Relaxed structures from a DFT study of an O vacancy near the interface of SiO2 on the polar faces of 4H-SiC

They can include metastable forms and reference structures, such as a clean host or a free molecule. Learned potentials proposed many of the starting structures, and made any amorphous part.

A periodic cell (C91H8O62Si120, charge +2), relaxed in r2SCAN:
281
Lattice="11.0972 0 0 -0.4268 11.089 0 -0.8096 0.6209 25.9901" pbc="T T T"
C 4.044 4.63 0.49
C 4.921 1.631 0.645
C 3.162 7.625 0.611
C 7.954 1.04 0.72
C 0.955 5.292 0.703
C 6.151 6.859 0.685
C 8.271 9.025 0.691
C 2.309 10.563 0.746
C 10.842 0.112 0.75
C 1.875 2.383 0.751
C 10.001 3.046 0.773
C 7.021 3.886 0.764
C 9.183 6.06 0.788
C 0.18 8.291 0.79
C 5.293 9.816 0.774
Si 3.615 2.9 1.225
Si 2.746 5.86 1.157
Si 6.579 2.175 1.339
Si 5.722 5.13 1.278
Si 7.84 7.33 1.342
Si 4.867 8.087 1.319
Si 1.893 8.825 1.331
Si 7.021 10.322 1.258
Si 1.448 0.662 1.369
Si 0.589 3.574 1.377
Si 8.725 4.313 1.377
Si -0.232 6.599 1.43
Si 9.973 9.505 1.366
Si 4.021 11.045 1.354
Si 9.624 1.364 1.488
C 2.745 5.844 3.117
C 6.593 2.151 3.228
C 3.616 2.899 3.158
C 5.723 5.111 3.184
C 7.875 7.318 3.224
C 4.876 8.072 3.207
C 1.904 8.808 3.224
C 7.033 10.313 3.183
C 4.032 11.036 3.237
C 1.466 0.671 3.253
C 9.6 1.39 3.325
C 0.615 3.61 3.256
C 8.732 4.358 3.252
C -0.223 6.573 3.278
C 9.999 9.523 3.251
Si 5.304 3.39 3.837
Si 2.337 4.13 3.817
Si 7.432 5.597 3.848
Si 4.445 6.345 3.818
Si 1.497 7.08 3.848
Si 6.586 8.576 3.831
Si 6.166 0.432 3.858
Si 3.18 1.182 3.854
Si 0.207 1.898 3.918
Si 8.294 2.636 3.886
Si 10.44 4.847 3.886
Si 9.578 7.812 3.885
Si 3.604 9.312 3.862
Si 0.617 10.032 3.877
Si 8.722 10.755 3.895
C 5.316 3.385 5.74
C 2.347 4.13 5.732
C 7.445 5.601 5.742
C 4.457 6.348 5.724
C 1.498 7.08 5.745
C 6.593 8.57 5.731
C 6.174 0.421 5.753
C 3.188 1.177 5.759
C 0.205 1.901 5.795
C 8.3 2.636 5.768
C 10.446 4.855 5.766
C 9.588 7.812 5.767
C 3.612 9.309 5.758
C 0.626 10.035 5.774
C 8.727 10.759 5.778
Si 1.489 0.672 6.409
Si 9.585 1.4 6.39
Si 6.591 2.141 6.382
Si 3.618 2.896 6.39
Si 0.644 3.633 6.384
Si 8.733 4.366 6.373
Si 5.734 5.114 6.362
Si 2.768 5.848 6.384
Si -0.21 6.583 6.373
Si 7.87 7.331 6.365
Si 4.89 8.071 6.374
Si 1.914 8.804 6.395
Si 10.018 9.537 6.403
Si 7.021 10.282 6.4
Si 4.043 11.03 6.396
C 5.733 5.124 8.246
C -0.203 6.594 8.249
C 7.869 7.344 8.241
C 1.49 0.68 8.301
C 9.585 1.401 8.264
C 6.588 2.137 8.266
C 3.622 2.896 8.291
C 0.652 3.639 8.264
C 8.738 4.369 8.251
C 2.768 5.853 8.283
C 4.895 8.077 8.271
C 1.917 8.81 8.287
C 10.019 9.547 8.287
C 7.021 10.29 8.293
C 4.044 11.032 8.294
Si 7.002 3.868 8.846
Si 9.174 6.125 8.835
Si 7.885 0.926 8.93
Si 1.922 2.41 8.939
Si 10.049 3.116 8.863
Si 4.044 4.617 8.93
Si 1.065 5.356 8.921
Si 6.174 6.841 8.899
Si 3.2 7.576 8.929
Si 0.211 8.311 8.914
Si 8.307 9.056 8.917
Si 5.319 9.795 8.94
Si 2.348 10.534 8.937
Si -0.65 11.276 8.923
Si 4.893 1.66 8.957
C 10.063 3.107 10.725
C 6.995 3.867 10.695
C 9.175 6.138 10.682
C 7.889 0.938 10.838
C 1.921 2.426 10.843
C 4.05 4.624 10.836
C 1.064 5.357 10.827
C 6.177 6.846 10.793
C 3.205 7.583 10.833
C 0.208 8.311 10.802
C 8.307 9.062 10.81
C 5.322 9.801 10.847
C 2.35 10.543 10.829
C -0.653 11.29 10.813
C 4.892 1.667 10.887
Si 8.736 4.379 11.118
Si 1.486 0.696 11.439
Si 5.779 5.114 11.412
Si -0.246 6.579 11.418
Si 7.89 7.319 11.408
Si 1.909 8.819 11.446
Si 10.024 9.561 11.42
Si 9.595 1.44 11.48
Si 6.616 2.187 11.472
Si 3.612 2.921 11.533
Si 0.612 3.64 11.479
Si 2.773 5.862 11.477
Si 4.911 8.079 11.491
Si 7.03 10.3 11.473
Si 4.044 11.022 11.533
C 8.764 4.352 12.841
C 1.5 0.695 13.291
C 5.835 5.099 13.287
C -0.265 6.547 13.313
C 7.92 7.284 13.296
C 1.9 8.815 13.315
C 10.039 9.57 13.283
C 9.6 1.461 13.449
C 6.641 2.207 13.388
C 0.579 3.638 13.417
C 2.797 5.875 13.374
C 4.936 8.069 13.424
C 7.04 10.297 13.358
C 3.601 2.941 13.494
C 4.061 11.007 13.479
Si 7.652 5.457 13.826
Si 8.371 2.899 13.901
Si 10.213 4.812 13.878
Si 1.437 7.093 13.927
Si 9.613 7.829 13.872
Si 0.635 10.065 13.918
Si 6.226 0.477 14.045
Si 3.178 1.171 14.021
Si 0.238 1.891 14.023
Si 5.369 3.438 13.999
Si 4.564 6.316 13.953
Si 6.677 8.542 13.993
Si 8.749 10.783 13.968
Si 2.251 4.217 14.07
Si 3.575 9.232 14.077
C 8.734 4.429 15.169
H 1.271 7.167 15.372
O 9.556 7.943 15.496
O 2.948 1.06 15.646
O 5.562 3.658 15.624
O 4.785 6.172 15.576
O 7.004 8.562 15.617
O 0.678 10.236 15.557
O 8.762 10.506 15.591
O 6.316 0.633 15.657
O 0.419 1.682 15.676
O 1.95 4.512 15.666
O 3.335 8.937 15.676
Si 8.504 8.997 16.168
Si 1.514 0.57 16.267
H 8.716 4.471 16.254
Si 5.165 4.927 16.562
H 10.159 1.735 16.996
Si 2.368 5.134 17.12
O 2.442 6.749 17.123
Si 3.086 8.245 17.146
Si 6.419 0.846 17.275
O 3.841 4.536 17.394
O 6.204 5.319 17.721
O 8.769 8.905 17.728
O 9.692 1.408 17.775
O 5.019 1.548 17.766
O 4.551 8.183 17.802
O 6.111 10.399 17.849
O 1.178 11.512 17.862
O 2.083 9.118 18.064
Si 8.281 1.997 18.288
O 1.463 4.561 18.328
O 8.426 3.641 18.427
O 8.867 6.363 18.599
Si 5.599 9.076 18.642
Si 8.385 7.884 18.927
Si 1.451 10.315 18.956
O 6.781 8.055 19.066
Si 4.552 2.233 19.165
O 2.971 2.557 19.207
Si 5.813 5.087 19.325
Si 8.59 4.956 19.388
O 5.393 3.543 19.515
Si 1.858 3.638 19.622
O 0.032 9.982 19.635
O 8.031 1.35 19.763
H 4.782 6.008 19.792
O 4.858 9.578 19.973
O 0.524 2.884 20.146
O 7.191 5.235 20.162
O 2.476 10.647 20.184
O 4.925 1.167 20.311
O 9.113 8.409 20.26
O 9.751 4.702 20.474
Si 4.03 10.759 20.672
Si 10.063 9.604 20.787
O 2.4 4.574 20.862
Si 8.608 1.07 21.237
Si -0.557 3.492 21.203
O 9.148 10.855 21.252
O 9.508 2.353 21.674
O 1.041 6.653 21.734
Si 1.597 5.179 22.138
O -0.226 9.007 22.066
O 7.321 0.879 22.225
O 4.474 10.643 22.23
O 0.325 4.173 22.415
Si 0.202 7.613 22.728
Si 5.589 11.483 23.064
O 9.964 6.781 23.183
O 2.466 5.415 23.497
O 5.206 1.531 23.851
O 1.154 7.889 24.024
O 8.8 4.465 24.1
O 4.151 3.695 24.236
O 9.749 2.036 24.306
O 5.037 5.997 24.287
O 3.938 8.209 24.26
O 6.69 8.217 24.28
O 2.368 10.121 24.324
O 8.694 10.375 24.326
O 6.127 10.615 24.312
O -0.015 11.24 24.324
O 2.601 1.602 24.369
Si 9.577 5.871 24.442
Si 3.65 5.159 24.574
Si 4.068 2.197 24.742
Si 2.434 8.564 24.739
Si 5.309 7.511 24.796
Si 7.307 9.658 24.818
Si 1.485 11.328 24.885
Si 9.617 11.627 24.865
Si 8.781 3.119 25.029
O 7.432 2.131 25.325
O -0.113 5.676 25.284
O 8.565 6.776 25.354
H 0.984 3.017 25.646
H 6.24 4.49 25.658
H -0.649 8.863 25.684
H 4.454 10.448 25.671

A periodic cell (C91H8O62Si120, charge +2), relaxed in r2SCAN:
281
Lattice="11.0972 0 0 -0.4268 11.089 0 -0.8096 0.6209 25.9901" pbc="T T T"
C 4.061 4.646 0.501
C 3.172 7.625 0.623
C 7.961 1.042 0.734
C 4.923 1.648 0.66
C 0.974 5.303 0.722
C 6.162 6.868 0.696
C 8.277 9.032 0.693
C 2.319 10.56 0.747
C 10.853 0.117 0.755
C 1.887 2.386 0.752
C 10.017 3.054 0.779
C 7.033 3.891 0.77
C 9.183 6.068 0.804
C 0.183 8.291 0.792
C 5.304 9.822 0.77
Si 3.621 2.909 1.235
Si 2.753 5.857 1.168
Si 6.596 2.179 1.343
Si 5.741 5.135 1.288
Si 7.856 7.324 1.344
Si 4.879 8.089 1.324
Si 1.896 8.819 1.333
Si 7.034 10.324 1.264
Si 1.462 0.664 1.369
Si 0.607 3.582 1.378
Si 8.737 4.319 1.382
Si -0.226 6.587 1.424
Si 9.984 9.502 1.368
Si 4.032 11.046 1.355
Si 9.633 1.367 1.49
C 2.747 5.845 3.122
C 6.593 2.153 3.231
C 3.615 2.904 3.161
C 5.727 5.113 3.189
C 7.875 7.32 3.228
C 4.876 8.074 3.209
C 1.902 8.806 3.223
C 7.032 10.312 3.185
C 4.032 11.037 3.234
C 1.467 0.67 3.251
C 9.601 1.39 3.325
C 0.616 3.611 3.257
C 8.733 4.357 3.256
C -0.225 6.573 3.28
C 9.998 9.523 3.251
Si 6.168 0.43 3.85
Si 3.181 1.181 3.845
Si 5.307 3.389 3.833
Si 2.336 4.129 3.814
Si 7.436 5.595 3.845
Si 4.446 6.342 3.812
Si 1.492 7.074 3.84
Si 6.59 8.572 3.826
Si 0.208 1.897 3.911
Si 8.296 2.634 3.881
Si 10.441 4.845 3.883
Si 9.58 7.806 3.878
Si 3.603 9.308 3.852
Si 0.616 10.028 3.867
Si 8.724 10.752 3.888
C 6.165 0.418 5.748
C 5.307 3.381 5.739
C 2.335 4.127 5.73
C 7.437 5.596 5.742
C 4.449 6.342 5.723
C 1.486 7.074 5.741
C 6.586 8.565 5.731
C 3.177 1.174 5.753
C 0.194 1.899 5.79
C 8.293 2.633 5.766
C 10.436 4.851 5.767
C 9.58 7.808 5.766
C 3.602 9.304 5.753
C 0.615 10.031 5.767
C 8.72 10.756 5.773
Si 5.725 5.11 6.35
Si 1.474 0.67 6.389
Si 9.573 1.396 6.378
Si 6.581 2.139 6.365
Si 3.605 2.895 6.372
Si 0.632 3.63 6.373
Si 8.721 4.361 6.367
Si 2.755 5.844 6.368
Si -0.223 6.579 6.362
Si 7.86 7.327 6.353
Si 4.879 8.066 6.354
Si 1.9 8.799 6.372
Si 10.005 9.532 6.388
Si 7.012 10.279 6.381
Si 4.03 11.028 6.372
C 5.72 5.11 8.244
C -0.222 6.582 8.249
C 7.857 7.332 8.238
C 1.466 0.673 8.288
C 9.568 1.392 8.26
C 6.576 2.129 8.256
C 3.602 2.889 8.28
C 0.633 3.629 8.26
C 8.722 4.357 8.255
C 2.749 5.842 8.275
C 4.879 8.064 8.259
C 1.896 8.798 8.273
C 10.004 9.536 8.282
C 7.01 10.282 8.282
C 4.025 11.025 8.28
Si 10.029 3.106 8.85
Si 6.985 3.857 8.838
Si 9.154 6.112 8.825
Si 7.865 0.92 8.908
Si 4.876 1.662 8.914
Si 1.899 2.403 8.914
Si 4.024 4.611 8.905
Si 1.042 5.346 8.904
Si 6.158 6.829 8.871
Si 3.177 7.565 8.89
Si 0.187 8.301 8.891
Si 8.289 9.046 8.895
Si 5.304 9.787 8.893
Si 2.317 10.527 8.89
Si -0.676 11.266 8.902
C 10.038 3.092 10.723
C 6.972 3.843 10.703
C 9.152 6.114 10.684
C 7.864 0.923 10.835
C 1.893 2.408 10.832
C 4.024 4.613 10.822
C 1.038 5.341 10.827
C 6.16 6.824 10.783
C 3.179 7.567 10.81
C 0.18 8.293 10.803
C 8.285 9.043 10.802
C 5.3 9.789 10.808
C 2.31 10.529 10.791
C -0.685 11.27 10.806
C 4.871 1.67 10.855
Si 8.72 4.35 11.113
Si 1.45 0.678 11.4
Si 5.756 5.087 11.389
Si 2.749 5.841 11.445
Si -0.272 6.555 11.404
Si 7.876 7.296 11.386
Si 4.894 8.056 11.395
Si 1.885 8.8 11.377
Si 9.998 9.54 11.405
Si 7.013 10.279 11.432
Si 4.012 11.025 11.397
Si 9.572 1.422 11.456
Si 6.593 2.158 11.465
Si 3.583 2.909 11.487
Si 0.589 3.619 11.458
C 8.72 4.328 12.843
C 1.449 0.672 13.271
C 5.794 5.079 13.279
C -0.298 6.532 13.318
C 7.886 7.262 13.288
C 1.876 8.801 13.314
C 10.006 9.544 13.29
C 7.005 10.268 13.33
C 4.004 11.031 13.338
C 6.593 2.155 13.449
C 0.548 3.62 13.435
C 2.768 5.862 13.361
C 4.908 8.059 13.391
C 9.561 1.438 13.46
C 3.559 2.927 13.462
Si 3.589 9.288 13.688
Si 7.616 5.433 13.809
Si 3.119 1.17 13.938
Si 8.337 2.872 13.905
Si 10.177 4.788 13.87
Si 4.529 6.298 13.917
Si 1.41 7.06 13.906
Si 9.576 7.803 13.88
Si 6.658 8.518 13.948
Si 0.597 10.047 13.897
Si 6.151 0.389 13.987
Si 0.198 1.867 13.997
Si 5.316 3.414 13.982
Si 2.229 4.202 14.05
Si 8.71 10.755 13.953
C 8.697 4.408 15.169
H 1.258 7.201 15.344
O 4.799 6.243 15.549
O 9.48 7.917 15.519
O 2.928 1.02 15.578
O 5.428 3.652 15.615
O 6.914 8.526 15.587
O 0.694 10.167 15.55
O 8.686 10.46 15.583
O 5.498 11.265 15.61
O 0.389 1.608 15.688
O 1.993 4.522 15.671
Si 1.526 0.502 16.239
Si 8.399 8.957 16.159
H 8.679 4.471 16.253
Si 5.172 4.981 16.507
O 3.598 9.453 16.48
H 10.247 1.562 16.692
Si 4.712 10.678 16.889
O 2.351 6.847 17.048
Si 2.377 5.212 17.094
O 9.608 1.317 17.423
O 3.873 4.724 17.43
Si 3.006 8.247 17.54
O 6.316 5.278 17.616
O 4.49 0.835 17.712
O 8.562 8.877 17.744
O 1.189 11.45 17.845
O 5.769 9.934 17.871
O 1.508 4.606 18.323
O 4.311 7.793 18.378
O 1.875 8.986 18.417
O 9.126 3.762 18.469
Si 9.063 2.196 18.573
O 5.667 3.058 18.725
O 8.908 6.435 18.801
Si 4.526 1.93 18.92
Si 8.338 7.941 19.034
Si 5.455 8.773 18.971
Si 5.952 4.625 19.096
Si 1.394 10.382 19.087
O 3.066 2.607 19.182
O 6.748 7.897 19.335
Si 8.796 5.014 19.535
Si 1.945 3.695 19.611
O 8.347 1.436 19.744
H 4.87 5.262 19.831
O -0.047 10.278 19.788
O 7.291 4.728 20.015
O 0.551 2.978 20.131
O 5.026 1.111 20.209
O 2.485 10.748 20.245
O 9.091 8.581 20.287
O 4.836 9.494 20.258
O 9.857 4.842 20.716
O 2.474 4.624 20.848
Si 4.037 10.795 20.774
Si 10.052 9.702 20.923
Si -0.42 3.575 21.33
Si 8.671 1.167 21.369
O 9.121 10.915 21.457
O 9.603 2.442 21.71
O 1.047 6.666 21.723
O -0.204 9.004 22.099
O 7.284 1.062 22.173
Si 1.719 5.251 22.159
O 4.435 10.847 22.326
O 0.527 4.159 22.501
Si 0.214 7.596 22.765
Si 5.617 11.621 23.131
O 9.974 6.765 23.185
O 2.59 5.579 23.467
O 5.294 1.675 23.936
O 1.163 7.869 24.043
O 8.851 4.446 24.081
O 4.027 3.712 24.211
O 2.656 1.55 24.347
O 9.766 2.026 24.293
O 5.108 5.984 24.318
O 3.945 8.173 24.264
O 6.68 8.261 24.27
O 2.367 10.088 24.316
O 8.729 10.37 24.331
O 6.204 10.678 24.272
O 0.008 11.251 24.316
Si 9.59 5.868 24.474
Si 3.688 5.202 24.611
Si 4.06 2.234 24.785
Si 5.335 7.514 24.821
Si 2.449 8.542 24.767
Si 7.33 9.676 24.833
Si 1.507 11.305 24.896
Si 9.644 11.628 24.888
Si 8.813 3.119 25.047
O 7.477 2.124 25.329
O -0.09 5.665 25.281
O 8.54 6.754 25.341
H 0.999 3.021 25.646
H 6.258 4.499 25.665
H -0.647 8.865 25.687
H 4.46 10.45 25.667

A periodic cell (C91H8O62Si120, charge +1, net moment 1 μB), relaxed in r2SCAN:
281
Lattice="11.0972 0 0 -0.4268 11.089 0 -0.8096 0.6209 25.9901" pbc="T T T"
C 4.059 4.645 0.499
C 3.17 7.622 0.62
C 10.852 0.114 0.75
C 7.961 1.039 0.729
C 4.918 1.649 0.659
C 1.886 2.383 0.746
C 0.972 5.3 0.718
C 6.16 6.865 0.69
C 8.275 9.029 0.687
C 2.318 10.557 0.743
C 10.017 3.052 0.774
C 7.032 3.888 0.762
C 9.181 6.064 0.799
C 0.182 8.287 0.786
C 5.303 9.819 0.763
Si 3.618 2.908 1.236
Si 2.751 5.855 1.168
Si 6.595 2.176 1.339
Si 5.74 5.131 1.285
Si 7.854 7.321 1.34
Si 4.878 8.087 1.321
Si 1.894 8.816 1.331
Si 7.032 10.321 1.262
Si 1.461 0.662 1.366
Si 0.606 3.579 1.375
Si 8.736 4.316 1.379
Si -0.227 6.584 1.421
Si 9.983 9.499 1.364
Si 4.03 11.044 1.352
Si 9.632 1.365 1.487
C 2.746 5.841 3.116
C 1.466 0.666 3.245
C 6.593 2.148 3.223
C 3.614 2.9 3.156
C 8.733 4.352 3.249
C 5.726 5.109 3.182
C 7.874 7.316 3.22
C 4.876 8.07 3.203
C 1.901 8.802 3.217
C 9.997 9.519 3.243
C 7.031 10.308 3.178
C 4.031 11.033 3.227
C 9.6 1.385 3.319
C 0.616 3.606 3.251
C -0.226 6.568 3.273
Si 6.168 0.425 3.847
Si 3.18 1.176 3.843
Si 5.306 3.384 3.83
Si 2.335 4.124 3.814
Si 7.436 5.59 3.842
Si 4.445 6.337 3.81
Si 1.492 7.069 3.838
Si 6.589 8.567 3.823
Si 0.207 1.892 3.909
Si 8.296 2.629 3.879
Si 10.441 4.84 3.88
Si 9.579 7.801 3.874
Si 3.603 9.303 3.85
Si 0.615 10.024 3.865
Si 8.723 10.748 3.885
C 6.165 0.411 5.739
C 3.177 1.168 5.745
C 5.307 3.373 5.73
C 2.335 4.12 5.723
C 7.438 5.589 5.734
C 4.449 6.336 5.715
C 1.487 7.067 5.733
C 6.587 8.559 5.722
C 3.602 9.298 5.744
C 0.194 1.893 5.783
C 8.293 2.626 5.759
C 10.436 4.843 5.759
C 9.581 7.802 5.756
C 0.615 10.025 5.759
C 8.72 10.75 5.765
Si 5.725 5.102 6.347
Si 7.862 7.321 6.349
Si 1.474 0.664 6.389
Si 9.573 1.39 6.377
Si 6.582 2.132 6.364
Si 3.605 2.888 6.371
Si 0.632 3.623 6.372
Si 8.722 4.354 6.365
Si 2.755 5.838 6.367
Si -0.222 6.572 6.359
Si 4.88 8.06 6.353
Si 1.9 8.793 6.372
Si 10.005 9.527 6.385
Si 7.011 10.272 6.38
Si 4.03 11.021 6.372
C 6.577 2.121 8.247
C 8.723 4.348 8.247
C 5.721 5.099 8.232
C -0.221 6.572 8.237
C 7.859 7.324 8.226
C 4.881 8.055 8.247
C 1.467 0.666 8.28
C 9.568 1.384 8.254
C 3.602 2.881 8.27
C 0.634 3.621 8.254
C 2.75 5.834 8.266
C 1.896 8.791 8.262
C 10.002 9.529 8.271
C 7.01 10.274 8.273
C 4.026 11.018 8.269
Si 10.031 3.098 8.849
Si 6.985 3.847 8.836
Si 9.156 6.103 8.822
Si 7.864 0.911 8.908
Si 4.877 1.655 8.915
Si 1.9 2.394 8.914
Si 4.025 4.603 8.902
Si 1.043 5.339 8.902
Si 6.161 6.819 8.867
Si 3.179 7.558 8.891
Si 0.186 8.292 8.886
Si 8.288 9.038 8.892
Si 5.303 9.779 8.895
Si 2.319 10.518 8.892
Si -0.675 11.257 8.9
C 10.042 3.081 10.718
C 6.976 3.83 10.697
C 9.155 6.102 10.676
C 7.865 0.913 10.83
C 4.872 1.661 10.838
C 1.896 2.399 10.828
C 4.027 4.604 10.814
C 1.04 5.332 10.82
C 6.164 6.811 10.758
C 3.181 7.558 10.793
C 0.177 8.282 10.778
C 8.283 9.034 10.792
C 5.3 9.78 10.795
C 2.311 10.52 10.778
C -0.683 11.26 10.799
Si 8.722 4.339 11.11
Si 1.457 0.662 11.399
Si 5.76 5.081 11.38
Si 2.755 5.839 11.438
Si -0.268 6.551 11.399
Si 7.873 7.283 11.375
Si 4.896 8.047 11.408
Si 1.885 8.791 11.383
Si 10 9.525 11.396
Si 7.004 10.267 11.43
Si 4.012 11.011 11.416
Si 9.574 1.41 11.455
Si 6.588 2.144 11.465
Si 3.589 2.899 11.485
Si 0.595 3.61 11.459
C 8.725 4.313 12.838
C 1.454 0.657 13.268
C 5.799 5.065 13.27
C 2.774 5.857 13.347
C -0.293 6.521 13.315
C 7.892 7.248 13.274
C 4.925 8.034 13.321
C 1.86 8.786 13.253
C 10 9.534 13.277
C 6.997 10.257 13.325
C 4.004 11.025 13.299
C 0.554 3.608 13.44
C 9.566 1.427 13.455
C 6.593 2.139 13.455
C 3.561 2.919 13.464
Si 7.619 5.423 13.796
Si 3.141 1.143 13.927
Si 8.337 2.857 13.899
Si 10.182 4.779 13.864
Si 4.541 6.308 13.891
Si 1.423 7.075 13.889
Si 9.578 7.792 13.867
Si 6.641 8.495 13.923
Si 3.582 9.258 13.854
Si 0.609 10.014 13.873
Si 8.703 10.743 13.939
Si 6.119 0.363 13.989
Si 0.209 1.846 13.997
Si 5.32 3.405 13.979
Si 2.238 4.205 14.047
C 8.699 4.399 15.161
H 1.302 7.2 15.334
O 4.793 6.245 15.532
O 9.474 7.909 15.507
O 0.7 10.134 15.532
O 2.942 0.996 15.574
O 5.437 3.658 15.616
O 6.907 8.51 15.569
O 8.68 10.456 15.572
O 5.461 11.221 15.619
O 0.401 1.573 15.694
O 2.007 4.547 15.672
Si 8.386 8.951 16.133
Si 1.548 0.456 16.226
H 8.678 4.466 16.245
Si 5.176 4.995 16.493
H 10.287 1.556 16.687
O 3.497 9.566 16.798
Si 4.701 10.709 16.95
Si 2.391 5.238 17.095
O 2.367 6.871 17.105
O 9.63 1.343 17.422
O 3.885 4.736 17.433
O 6.319 5.316 17.604
O 4.569 0.936 17.73
Si 2.961 8.265 17.693
O 8.56 8.888 17.722
O 1.217 11.393 17.837
O 5.794 9.948 17.897
O 1.515 4.622 18.32
O 9.11 3.78 18.483
O 4.285 7.812 18.515
Si 9.066 2.213 18.567
O 1.755 8.892 18.579
O 5.676 3.135 18.798
O 8.941 6.464 18.794
Si 4.55 1.992 18.954
Si 8.354 7.965 19.017
Si 5.473 8.8 19.006
Si 5.954 4.713 19.101
Si 1.386 10.374 19.121
O 3.071 2.633 19.205
O 6.769 7.91 19.345
Si 8.802 5.048 19.533
Si 1.948 3.721 19.61
O 8.352 1.45 19.741
H 4.879 5.374 19.825
O -0.043 10.394 19.861
O 7.293 4.815 20.023
O 0.554 3.003 20.133
O 5.032 1.166 20.249
O 2.525 10.752 20.232
O 9.12 8.62 20.257
O 4.923 9.56 20.308
O 9.858 4.864 20.718
Si 4.062 10.835 20.786
O 2.471 4.654 20.851
Si 10.044 9.743 20.939
Si -0.421 3.595 21.326
Si 8.66 1.191 21.368
O 9.08 10.924 21.489
O 9.605 2.46 21.707
O 1.038 6.688 21.725
O -0.225 9.022 22.114
O 7.275 1.105 22.181
Si 1.713 5.274 22.159
O 4.417 10.891 22.352
O 0.523 4.179 22.503
Si 0.199 7.612 22.767
Si 6.044 0.561 23.14
O 9.964 6.77 23.184
O 2.584 5.602 23.468
O 5.309 1.7 23.964
O 1.148 7.877 24.048
O 8.853 4.443 24.075
O 3.992 3.713 24.201
O 2.659 1.541 24.341
O 9.773 2.025 24.287
O 5.105 5.979 24.314
O 3.938 8.164 24.26
O 6.671 8.265 24.263
O 2.367 10.083 24.314
O 8.73 10.366 24.331
O 6.209 10.687 24.263
O 0.009 11.247 24.312
Si 9.587 5.867 24.469
Si 3.678 5.207 24.609
Si 4.052 2.241 24.788
Si 5.33 7.511 24.817
Si 2.443 8.538 24.766
Si 7.327 9.678 24.829
Si 1.507 11.3 24.894
Si 9.645 11.625 24.884
Si 8.819 3.115 25.043
O 7.489 2.116 25.325
O -0.094 5.665 25.275
O 8.532 6.748 25.335
H 0.999 3.019 25.641
H 6.258 4.496 25.658
H -0.648 8.862 25.681
H 4.458 10.447 25.66
